Relaxed structures from a DFT study of these cases:
- an O vacancy with added 2 F near the interface of monoclinic HfO2(001) on amorphous SiO2
- an O vacancy near the interface of monoclinic HfO2(001) on amorphous SiO2

They can include metastable forms and reference structures, such as a clean host or a free molecule. Learned potentials proposed many of the starting structures, and made any amorphous part.

A periodic cell (FHf50O178Si39, net moment 1 μB), relaxed in r2SCAN:
268
Lattice="11.4649 0 0 0.1224 11.5557 0 0 0 26.6217" pbc="T T T"
O 0.53 4.077 0.047
O 10.489 1.832 0.098
O 2.877 8.64 0.087
O 7.934 8.841 0.112
O 3.446 11.318 0.086
O 1.167 6.73 0.197
O 6.145 4.161 0.297
O 2.775 2.293 0.507
O 9.645 5.293 0.532
O 0.585 9.309 0.508
O 7.447 0.252 0.621
Hf 5.672 11.403 0.69
O 5.456 7.011 0.753
Hf 3.546 6.78 0.949
Hf 9.992 9.016 0.974
Hf 0.776 2.232 1.218
Hf 7.753 4.492 1.236
Hf 9.119 0.786 1.399
Hf 4.722 3.192 1.383
Hf 2.404 10.096 1.546
Hf 0.132 5.582 1.58
O 3.608 4.897 1.748
Hf 6.823 7.987 1.677
O 1.188 0.312 1.77
O 8.306 2.688 1.803
O 5.855 9.726 1.89
O 10.631 7.354 2
O 5.472 1.448 2.361
O 10.129 10.689 2.396
O 0.913 3.772 2.54
O 7.748 6.164 2.46
O 3.29 8.354 2.564
O 10.812 1.747 2.737
O 8.614 8.668 2.723
O 6.294 4.022 2.819
O 1.678 6.274 2.817
O 3.859 10.968 2.771
O 3.544 2.854 3.23
O 10.331 5.117 3.233
O 8.141 0.559 3.284
O 1.248 9.736 3.27
O 5.889 7.58 3.497
Hf 0.212 0.003 3.652
Hf 7.143 2.296 3.685
Hf 2.619 4.619 3.696
Hf 9.495 6.97 3.71
Hf 4.837 9.35 3.746
Hf 3.974 1.054 4.026
Hf 1.774 7.932 4.127
Hf 8.668 10.302 4.095
Hf 10.86 3.353 4.153
Hf 6.319 5.687 4.172
O 1.937 0.787 4.404
O 8.855 3.04 4.502
O 4.322 5.391 4.473
O 6.655 10.031 4.455
O 11.229 7.557 4.562
O 5.867 1.314 5.032
O 10.55 10.55 5.043
O 1.311 3.635 5.098
O 8.223 5.927 5.116
O 3.65 8.246 5.157
O 11.15 1.468 5.336
O 4.373 10.724 5.346
O 6.601 3.78 5.385
O 2.064 6.077 5.415
O 8.95 8.385 5.373
O 3.596 2.042 5.905
O 1.365 8.97 5.92
O 8.281 11.296 5.928
O 10.5 4.379 5.963
O 5.959 6.587 6.055
Hf 1.593 1.735 6.284
Hf 8.48 4.053 6.347
Hf 10.852 8.617 6.342
Hf 6.281 10.957 6.296
Hf 3.929 6.353 6.378
Hf 9.907 0.414 6.708
Hf 5.32 2.746 6.715
Hf 3.109 9.65 6.743
Hf 0.776 5.06 6.786
Hf 7.704 7.342 6.789
O 2.139 11.442 7.038
O 8.97 2.233 7.128
O 4.366 4.529 7.138
O 6.716 9.119 7.098
O 11.318 6.853 7.233
O 10.883 10.273 7.643
O 6.214 1.044 7.656
O 1.656 3.349 7.71
O 8.579 5.649 7.771
O 4.007 7.952 7.767
O 0.102 1.287 7.949
O 4.783 10.516 7.932
O 7.018 3.624 7.995
O 2.448 5.914 8.043
O 9.353 8.19 8.033
O 8.83 0.079 8.521
O 4.282 2.427 8.543
O 2.009 9.295 8.508
O 11.158 4.705 8.626
O 6.67 7.03 8.687
Hf 7.914 1.87 8.904
Hf 5.669 8.803 8.943
Hf 1.091 11.11 8.876
Hf 3.324 4.205 8.977
Hf 10.234 6.512 9.071
Hf 4.707 0.593 9.285
Hf 0.165 2.89 9.372
Hf 7.104 5.202 9.438
Hf 9.384 9.828 9.356
Hf 2.498 7.551 9.455
O 2.71 0.246 9.668
O 7.395 9.532 9.724
O 9.64 2.437 9.867
O 5.097 4.887 9.862
O 0.533 7.099 9.921
O 11.265 10.121 10.203
O 6.595 0.833 10.252
O 2.028 3.168 10.304
O 8.968 5.378 10.407
O 4.434 7.728 10.394
O 0.463 0.986 10.544
O 7.335 3.288 10.537
O 5.139 10.226 10.513
O 2.832 5.595 10.641
O 9.692 7.914 10.73
O 4.321 1.61 11.075
O 2.115 8.838 11.11
O 8.972 10.949 11.138
O 11.258 3.862 11.263
Hf 2.317 1.202 11.53
O 6.717 6.107 11.525
Hf 9.219 3.621 11.593
Hf 4.712 5.913 11.635
Hf 7.063 10.452 11.603
Hf 0.119 8.246 11.711
Hf 6.135 2.188 11.795
Hf 10.756 11.529 11.832
Hf 3.859 9.46 11.903
Hf 1.559 4.584 12.037
Hf 8.419 7.021 12.375
O 7.53 8.75 12.37
O 3.033 11.139 12.359
O 5.01 3.844 12.495
O 1.468 6.874 12.573
O 11.008 9.829 12.713
O 9.645 1.65 12.795
O 2.54 2.88 12.848
O 7.214 0.66 12.879
O 4.012 7.709 13.011
O 0.704 0.657 13.143
O 7.611 3.066 13.05
O 9.36 4.927 13.098
O 5.465 10.494 13.089
O 10.491 7.064 13.172
O 3.291 5.388 13.28
Si 3.998 3.086 13.547
O 4.778 1.58 13.614
Si 8.255 1.698 13.646
Si 2.719 6.88 13.597
O 0.485 4.776 13.665
Si 10.595 5.579 13.944
Si 5.036 0.031 14.246
O 1.604 9.823 14.267
O 8.086 6.928 14.359
Si 0.842 11.293 14.464
O 10.795 11.042 15.05
O 3.877 3.501 15.06
O 2.294 7.4 15.075
O 3.938 11.006 15.094
O 8.211 1.671 15.27
O 6.147 0.234 15.39
O 10.41 5.39 15.545
Si 1.596 8.794 15.536
O 8.943 9.142 15.531
O 1.538 0.417 15.71
Si 8.231 7.681 15.759
O 11.505 8.643 15.93
Si 10.341 9.789 15.988
Si 6.897 1.38 16.229
Si 2.905 11.112 16.315
O 6.001 2.733 16.423
O 6.769 7.853 16.405
Si 4.609 3.579 16.485
O 2.42 9.595 16.695
O 4.786 5.156 16.767
O 9.054 6.939 16.976
Si 10.266 5.878 17.077
O 3.542 2.969 17.525
O 10.231 10.338 17.489
O 3.423 0.315 17.579
O 0.175 6.581 17.567
O 4.575 7.71 17.647
O 7.218 0.782 17.697
Si 6.086 8.319 17.776
Si 4.215 6.147 17.922
O 6.32 9.907 17.852
O 2.636 5.978 18.118
O 10.013 4.719 18.229
Si 3.078 1.69 18.375
O 1.501 1.705 18.691
Si 7.039 11.079 18.703
Si 1.224 6.373 18.771
Si 10.067 10.58 19.063
O 6.663 7.704 19.176
O 4.996 5.663 19.251
O 8.47 10.68 19.369
O 10.742 0.369 19.457
O 1.37 7.727 19.624
O 3.966 1.737 19.712
Si 10.716 4.399 19.689
O 0.666 5.19 19.723
Si 0.381 1.476 19.845
O 10.756 9.366 19.893
O 5.949 11.394 19.853
O 11.013 2.844 19.973
Si 6.154 6.446 20.055
O 7.4 5.471 20.329
O 1.798 10.159 20.439
Si 0.739 8.92 20.482
Si 4.847 0.802 20.677
O 9.81 4.875 20.947
O 1.188 1.029 21.205
O 5.86 1.721 21.512
O 5.474 6.83 21.486
O 3.665 0.039 21.568
Si 8.339 5.027 21.566
Si 2.166 11.243 21.591
F 4.391 9.611 21.901
O 5.226 4.198 21.977
O 0.558 8.484 22.037
O 7.758 3.605 22.155
Si 6.256 3.014 22.378
Si 5.033 5.704 22.562
O 8.301 6.196 22.712
O 1.681 10.629 23.026
O 3.539 5.826 23.099
Si 0.737 9.327 23.405
O 6.061 2.482 23.904
O 5.997 5.818 23.858
O 10.758 9.789 23.946
Si 7.385 6.599 24.007
O 10.128 0.686 24.321
O 7.103 8.16 24.268
O 11.235 2.974 24.409
O 1.698 4.682 24.354
O 8.267 10.41 24.498
O 3.53 1.426 24.582
Si 3.211 5.174 24.555
O 1.333 8.402 24.588
O 10.695 5.489 24.754
Si 9.798 10.753 24.798
Si 4.805 2.429 24.9
O 4.13 3.886 24.93
Si 0.324 4.351 25.06
Si 11.089 1.6 25.199
O 8.13 6.015 25.331
Si 7.261 9.412 25.299
O 1.124 1.056 25.662
O 3.445 6.22 25.706
O 5.93 10.197 25.725
Si 9.679 6.207 25.782
Si 2.757 1.087 25.971
O 10.132 7.718 26.002
Si 1.377 8.214 26.188
O 5.213 1.827 26.37
O 9.97 10.76 26.416

A periodic cell (FHf50O178Si39, net moment 1 μB), relaxed in r2SCAN:
268
Lattice="11.4649 0 0 0.1224 11.5557 0 0 0 26.6217" pbc="T T T"
O 0.532 4.082 0.045
O 10.491 1.839 0.096
O 2.881 8.645 0.084
O 7.938 8.848 0.112
O 3.448 11.322 0.082
O 1.17 6.733 0.197
O 6.146 4.165 0.293
O 2.777 2.297 0.504
O 9.648 5.298 0.531
O 0.588 9.312 0.501
O 7.45 0.258 0.616
O 5.46 7.015 0.75
Hf 5.675 11.41 0.685
Hf 3.55 6.784 0.947
Hf 9.996 9.021 0.972
Hf 0.778 2.236 1.216
Hf 7.754 4.497 1.231
Hf 9.122 0.791 1.396
Hf 4.723 3.196 1.378
Hf 2.406 10.101 1.543
Hf 0.134 5.586 1.579
O 3.609 4.902 1.745
Hf 6.824 7.993 1.675
O 1.189 0.316 1.767
O 8.306 2.693 1.799
O 5.854 9.732 1.884
O 10.633 7.359 1.997
O 5.472 1.451 2.355
O 10.13 10.694 2.393
O 0.914 3.775 2.537
O 7.749 6.168 2.457
O 3.291 8.358 2.561
O 10.813 1.751 2.734
O 8.616 8.673 2.72
O 6.294 4.026 2.815
O 1.679 6.277 2.816
O 3.858 10.972 2.769
O 3.545 2.858 3.226
O 10.332 5.121 3.231
O 8.142 0.563 3.279
O 1.247 9.739 3.266
O 5.889 7.584 3.493
Hf 0.213 0.006 3.649
Hf 7.143 2.3 3.68
Hf 2.62 4.623 3.694
Hf 9.496 6.974 3.707
Hf 4.836 9.355 3.743
Hf 3.974 1.058 4.023
Hf 1.774 7.936 4.124
Hf 8.668 10.306 4.093
Hf 10.86 3.357 4.15
Hf 6.319 5.691 4.168
O 1.937 0.791 4.401
O 8.855 3.044 4.497
O 4.322 5.395 4.469
O 6.655 10.034 4.45
O 11.229 7.56 4.56
O 5.867 1.318 5.028
O 10.55 10.554 5.041
O 1.312 3.639 5.095
O 8.223 5.931 5.111
O 3.65 8.251 5.154
O 11.15 1.471 5.333
O 4.373 10.728 5.343
O 6.6 3.784 5.38
O 2.064 6.081 5.412
O 8.951 8.389 5.371
O 3.596 2.045 5.901
O 1.364 8.974 5.917
O 8.281 11.3 5.923
O 10.499 4.382 5.959
O 5.958 6.591 6.051
Hf 1.592 1.737 6.282
Hf 8.48 4.056 6.343
Hf 10.852 8.62 6.34
Hf 6.28 10.961 6.292
Hf 3.928 6.358 6.375
Hf 9.907 0.417 6.706
Hf 5.319 2.75 6.711
Hf 3.109 9.653 6.74
Hf 0.776 5.063 6.783
Hf 7.703 7.347 6.785
O 2.139 11.446 7.036
O 8.969 2.235 7.123
O 4.364 4.532 7.133
O 6.716 9.124 7.096
O 11.318 6.857 7.231
O 10.883 10.276 7.641
O 6.212 1.048 7.652
O 1.655 3.351 7.707
O 8.577 5.652 7.764
O 4.006 7.956 7.763
O 0.101 1.29 7.946
O 4.782 10.519 7.929
O 7.016 3.627 7.989
O 2.446 5.918 8.04
O 9.352 8.193 8.033
O 8.827 0.08 8.517
O 4.281 2.431 8.539
O 2.007 9.298 8.505
O 11.158 4.707 8.621
O 6.668 7.034 8.681
Hf 7.911 1.872 8.898
Hf 5.667 8.807 8.94
Hf 1.088 11.112 8.875
Hf 3.323 4.208 8.973
Hf 10.232 6.513 9.069
Hf 4.704 0.596 9.282
Hf 0.164 2.893 9.368
Hf 7.102 5.205 9.43
Hf 9.381 9.831 9.355
Hf 2.494 7.555 9.453
O 2.707 0.249 9.665
O 7.393 9.533 9.725
O 9.638 2.436 9.859
O 5.094 4.893 9.854
O 0.53 7.1 9.922
O 6.592 0.835 10.248
O 11.261 10.124 10.203
O 2.027 3.172 10.3
O 8.966 5.375 10.393
O 4.431 7.732 10.389
O 0.461 0.989 10.544
O 7.331 3.289 10.529
O 5.136 10.229 10.512
O 2.829 5.6 10.637
O 9.69 7.913 10.732
O 4.318 1.612 11.071
O 2.111 8.84 11.109
O 8.97 10.951 11.137
O 11.255 3.863 11.258
Hf 2.314 1.206 11.528
O 6.716 6.111 11.516
Hf 9.214 3.619 11.582
Hf 4.71 5.918 11.628
Hf 7.06 10.454 11.603
Hf 0.115 8.246 11.714
Hf 6.132 2.19 11.79
Hf 10.755 11.53 11.831
Hf 3.855 9.465 11.9
Hf 1.555 4.588 12.033
Hf 8.412 7.022 12.376
O 7.525 8.754 12.374
O 3.026 11.142 12.356
O 5.008 3.85 12.481
O 1.464 6.879 12.578
O 11.006 9.831 12.715
O 9.641 1.653 12.79
O 2.538 2.886 12.846
O 7.211 0.664 12.877
O 7.608 3.07 13.044
O 4.013 7.712 13.004
O 0.695 0.658 13.148
O 9.352 4.933 13.075
O 5.46 10.503 13.089
O 10.483 7.066 13.182
O 3.29 5.392 13.273
Si 3.998 3.098 13.54
O 4.777 1.591 13.609
Si 8.252 1.703 13.642
Si 2.721 6.885 13.594
O 0.479 4.779 13.66
Si 10.582 5.571 13.936
Si 5.034 0.043 14.244
O 1.604 9.825 14.269
O 8.066 6.912 14.356
Si 0.837 11.293 14.468
O 3.888 3.526 15.049
O 2.308 7.406 15.075
O 3.933 11.024 15.092
O 10.794 11.032 15.063
O 8.21 1.678 15.267
O 6.142 0.25 15.39
O 10.367 5.34 15.528
Si 1.607 8.797 15.538
O 8.956 9.116 15.506
O 1.531 0.422 15.713
Si 8.229 7.666 15.754
O 11.519 8.634 15.939
Si 10.343 9.767 15.986
Si 6.895 1.397 16.227
Si 2.904 11.126 16.316
O 6.007 2.756 16.413
O 6.777 7.861 16.413
Si 4.615 3.603 16.475
O 2.428 9.605 16.696
O 4.79 5.179 16.764
O 9.056 6.919 16.967
Si 10.252 5.837 17.059
O 3.542 2.99 17.506
O 0.185 6.515 17.508
O 10.202 10.287 17.495
O 3.418 0.333 17.578
O 4.582 7.731 17.649
O 7.208 0.805 17.699
Si 6.093 8.337 17.78
O 6.332 9.925 17.849
Si 4.222 6.168 17.923
O 2.645 6 18.123
O 10 4.697 18.23
Si 3.091 1.716 18.369
O 1.514 1.746 18.692
Si 1.209 6.357 18.739
Si 7.03 11.104 18.709
Si 10.056 10.606 19.055
O 6.668 7.726 19.184
O 5.005 5.681 19.25
O 10.747 0.403 19.373
O 8.465 10.719 19.378
O 1.274 7.73 19.568
O 3.99 1.767 19.693
Si 10.712 4.393 19.691
O 0.664 5.181 19.704
Si 0.385 1.483 19.826
O 10.759 9.441 19.941
O 5.936 11.399 19.859
O 11.016 2.844 20.001
Si 6.159 6.464 20.057
O 7.406 5.489 20.329
O 1.833 10.14 20.423
Si 0.721 8.901 20.489
Si 4.834 0.819 20.683
O 9.814 4.888 20.946
O 1.167 0.97 21.176
F 3.315 8.867 21.163
O 5.872 1.736 21.499
O 5.483 6.844 21.491
O 3.684 0.061 21.575
Si 8.342 5.04 21.566
Si 2.225 11.251 21.604
O 5.228 4.211 21.971
O 0.543 8.481 22.039
O 7.761 3.62 22.156
Si 6.259 3.024 22.37
Si 5.035 5.714 22.56
O 8.306 6.208 22.715
O 1.709 10.614 23.016
O 3.541 5.834 23.098
Si 0.752 9.325 23.403
O 6.059 2.49 23.896
O 5.999 5.824 23.858
Si 7.386 6.604 24.008
O 10.781 9.804 23.951
O 10.128 0.695 24.32
O 7.101 8.166 24.268
O 11.24 2.981 24.406
O 1.699 4.691 24.351
O 8.28 10.407 24.493
O 3.53 1.431 24.578
Si 3.213 5.182 24.553
O 1.343 8.396 24.584
O 10.695 5.494 24.752
Si 9.808 10.76 24.797
Si 4.805 2.435 24.894
O 4.128 3.891 24.929
Si 0.327 4.358 25.057
Si 11.091 1.607 25.197
O 8.13 6.021 25.333
Si 7.268 9.418 25.297
O 1.125 1.061 25.658
O 3.448 6.227 25.705
O 5.938 10.206 25.716
Si 9.681 6.212 25.78
Si 2.758 1.092 25.968
O 10.134 7.724 25.999
Si 1.382 8.216 26.185
O 5.214 1.832 26.363
O 9.974 10.767 26.416

A periodic cell (FHf50O178Si39, charge +1), relaxed in r2SCAN:
268
Lattice="11.4649 0 0 0.1224 11.5557 0 0 0 26.6217" pbc="T T T"
O 10.487 1.821 0.099
O 0.508 4.079 0.052
O 2.867 8.644 0.092
O 7.92 8.827 0.109
O 3.445 11.323 0.084
O 1.156 6.739 0.186
O 6.145 4.154 0.292
O 2.773 2.291 0.514
O 9.622 5.295 0.522
O 0.57 9.311 0.493
O 7.438 0.251 0.628
Hf 5.653 11.398 0.697
O 5.42 6.991 0.779
Hf 3.503 6.779 0.988
Hf 9.979 9.005 0.971
Hf 0.772 2.23 1.215
Hf 7.754 4.485 1.239
Hf 9.126 0.776 1.399
Hf 4.713 3.186 1.385
Hf 2.396 10.1 1.546
Hf 0.116 5.577 1.575
O 3.599 4.885 1.748
Hf 6.81 7.974 1.673
O 1.18 0.308 1.771
O 8.296 2.675 1.795
O 5.849 9.716 1.887
O 10.627 7.351 2
O 5.468 1.44 2.363
O 10.126 10.679 2.399
O 0.907 3.771 2.54
O 7.741 6.156 2.463
O 3.285 8.355 2.569
O 10.805 1.743 2.735
O 8.602 8.661 2.72
O 6.289 4.014 2.818
O 1.687 6.277 2.795
O 3.859 10.965 2.765
O 3.544 2.849 3.235
O 10.323 5.112 3.226
O 8.142 0.553 3.286
O 1.243 9.732 3.273
O 5.888 7.577 3.501
Hf 0.207 -0.001 3.654
Hf 7.139 2.287 3.685
Hf 2.614 4.613 3.694
Hf 9.489 6.967 3.711
Hf 4.836 9.346 3.746
Hf 3.971 1.047 4.029
Hf 1.769 7.928 4.131
Hf 8.666 10.295 4.096
Hf 10.857 3.348 4.152
Hf 6.317 5.68 4.172
O 1.934 0.782 4.404
O 8.851 3.038 4.498
O 4.318 5.392 4.468
O 6.652 10.029 4.455
O 11.226 7.551 4.564
O 5.865 1.308 5.035
O 10.549 10.543 5.05
O 1.308 3.628 5.097
O 8.222 5.923 5.119
O 3.647 8.243 5.16
O 11.146 1.464 5.335
O 4.369 10.719 5.347
O 6.599 3.776 5.383
O 2.058 6.072 5.408
O 8.947 8.381 5.375
O 3.595 2.034 5.909
O 1.365 8.961 5.933
O 8.281 11.29 5.932
O 10.497 4.377 5.961
O 5.958 6.582 6.058
Hf 1.591 1.732 6.282
Hf 8.479 4.052 6.346
Hf 10.848 8.614 6.345
Hf 6.281 10.954 6.296
Hf 3.928 6.353 6.371
Hf 9.905 0.411 6.71
Hf 5.322 2.741 6.712
Hf 3.112 9.649 6.745
Hf 0.773 5.057 6.783
Hf 7.703 7.338 6.792
O 2.132 11.435 7.038
O 8.97 2.23 7.128
O 4.363 4.525 7.131
O 6.715 9.114 7.1
O 11.319 6.852 7.239
O 6.216 1.041 7.658
O 1.654 3.349 7.707
O 10.886 10.27 7.654
O 8.581 5.645 7.78
O 4.007 7.948 7.77
O 0.101 1.288 7.949
O 4.783 10.513 7.933
O 7.017 3.624 7.994
O 2.448 5.914 8.041
O 9.355 8.189 8.037
O 8.837 0.081 8.53
O 4.287 2.427 8.542
O 2.018 9.296 8.532
O 11.158 4.705 8.63
O 6.672 7.029 8.694
Hf 7.916 1.871 8.904
Hf 5.674 8.801 8.943
Hf 1.087 11.113 8.876
Hf 3.333 4.202 8.965
Hf 10.239 6.513 9.075
Hf 4.711 0.591 9.281
Hf 0.164 2.889 9.367
Hf 7.108 5.198 9.44
Hf 2.501 7.537 9.448
Hf 9.391 9.826 9.362
O 2.71 0.253 9.657
O 7.402 9.535 9.727
O 9.641 2.446 9.872
O 5.099 4.891 9.864
O 0.533 7.1 9.933
O 11.28 10.109 10.224
O 6.598 0.833 10.255
O 2.034 3.166 10.292
O 8.972 5.389 10.429
O 4.43 7.732 10.401
O 0.463 0.985 10.545
O 7.338 3.291 10.534
O 5.148 10.225 10.514
O 2.833 5.601 10.639
O 9.686 7.927 10.735
O 4.321 1.606 11.07
O 2.12 8.816 11.138
O 8.982 10.946 11.144
O 11.27 3.858 11.271
Hf 2.32 1.195 11.519
O 6.722 6.103 11.541
Hf 9.227 3.627 11.597
Hf 4.722 5.908 11.647
Hf 7.071 10.466 11.6
Hf 0.105 8.275 11.717
Hf 6.137 2.194 11.796
Hf 10.762 11.539 11.848
Hf 3.897 9.442 11.912
Hf 1.589 4.571 12
O 3.033 11.112 12.332
Hf 8.421 7.023 12.379
O 7.519 8.747 12.369
O 5.002 3.843 12.501
O 1.487 6.941 12.6
O 10.994 9.841 12.742
O 9.656 1.656 12.795
O 2.535 2.875 12.822
O 7.224 0.674 12.871
O 7.624 3.078 13.038
O 4.053 7.694 13.019
O 0.717 0.644 13.15
O 9.399 4.912 13.134
O 5.465 10.5 13.087
O 10.499 7.072 13.159
O 3.283 5.394 13.272
Si 3.985 3.072 13.545
O 4.775 1.576 13.595
Si 8.265 1.711 13.646
O 0.539 4.848 13.638
Si 2.75 6.893 13.628
Si 10.626 5.604 13.953
Si 5.046 0.04 14.252
O 1.618 9.835 14.297
O 8.128 6.92 14.37
Si 0.864 11.306 14.496
O 3.8 3.46 15.055
O 2.346 7.432 15.097
O 3.957 11.023 15.109
O 10.836 11.051 15.124
O 8.229 1.693 15.265
O 6.175 0.262 15.365
O 9.006 9.135 15.48
O 10.523 5.411 15.56
Si 1.639 8.818 15.582
O 1.574 0.467 15.706
Si 8.31 7.686 15.771
O 11.552 8.642 15.981
Si 10.375 9.776 16.032
Si 6.889 1.437 16.202
O 6.009 2.803 16.309
Si 2.931 11.17 16.339
Si 4.613 3.635 16.432
O 6.868 7.849 16.447
O 4.8 5.226 16.601
O 2.449 9.653 16.726
O 9.191 6.973 16.969
Si 10.389 5.889 17.111
O 3.442 0.413 17.578
O 3.619 3.063 17.556
O 0.336 6.51 17.619
O 4.612 7.765 17.561
O 10.162 10.23 17.55
O 7.133 0.881 17.691
Si 4.239 6.194 17.789
Si 6.116 8.363 17.767
O 6.346 9.955 17.809
O 2.644 6.029 17.907
O 10.038 4.737 18.226
Si 3.097 1.791 18.386
O 1.513 1.829 18.665
Si 6.969 11.165 18.686
Si 1.466 6.393 19.014
O 5.054 5.664 19.084
Si 9.989 10.697 19.075
O 6.632 7.767 19.196
O 10.75 0.469 19.27
O 0.889 7.906 19.38
O 8.404 10.858 19.374
O 3.936 1.81 19.748
Si 10.73 4.429 19.701
Si 0.376 1.534 19.788
O 0.684 5.167 19.753
O 5.846 11.413 19.814
O 10.98 2.868 19.997
Si 6.121 6.452 19.995
O 10.584 9.608 20.116
F 2.603 6.583 20.214
O 7.374 5.494 20.295
O 1.755 10.136 20.426
Si 0.576 9.012 20.493
Si 4.773 0.814 20.693
O 9.788 4.913 20.93
O 1.136 1.01 21.145
O 5.399 6.797 21.414
O 3.628 0.002 21.545
O 5.828 1.687 21.541
Si 8.311 5.046 21.53
Si 2.147 11.252 21.553
O 5.173 4.174 21.957
O 0.516 8.472 22.025
O 7.721 3.623 22.116
Si 6.229 3.01 22.356
Si 4.984 5.69 22.513
O 8.278 6.212 22.685
O 1.658 10.624 22.994
O 3.515 5.824 23.116
Si 0.724 9.323 23.385
O 5.968 5.825 23.803
O 6.061 2.517 23.906
Si 7.356 6.596 23.973
O 10.754 9.776 23.966
O 10.123 0.678 24.324
O 7.069 8.157 24.263
O 11.219 2.972 24.411
O 1.692 4.67 24.377
O 8.257 10.4 24.498
O 3.539 1.44 24.589
Si 3.201 5.172 24.563
O 1.34 8.406 24.571
O 10.683 5.489 24.75
Si 9.788 10.747 24.794
Si 4.814 2.446 24.903
O 4.126 3.898 24.975
Si 0.306 4.348 25.058
Si 11.083 1.595 25.195
O 8.107 6.016 25.303
Si 7.25 9.402 25.293
O 1.123 1.064 25.662
O 3.408 6.224 25.729
O 5.928 10.201 25.73
Si 9.652 6.202 25.763
Si 2.755 1.094 25.968
O 10.114 7.71 26.002
Si 1.374 8.224 26.168
O 5.221 1.832 26.375
O 9.942 10.757 26.422
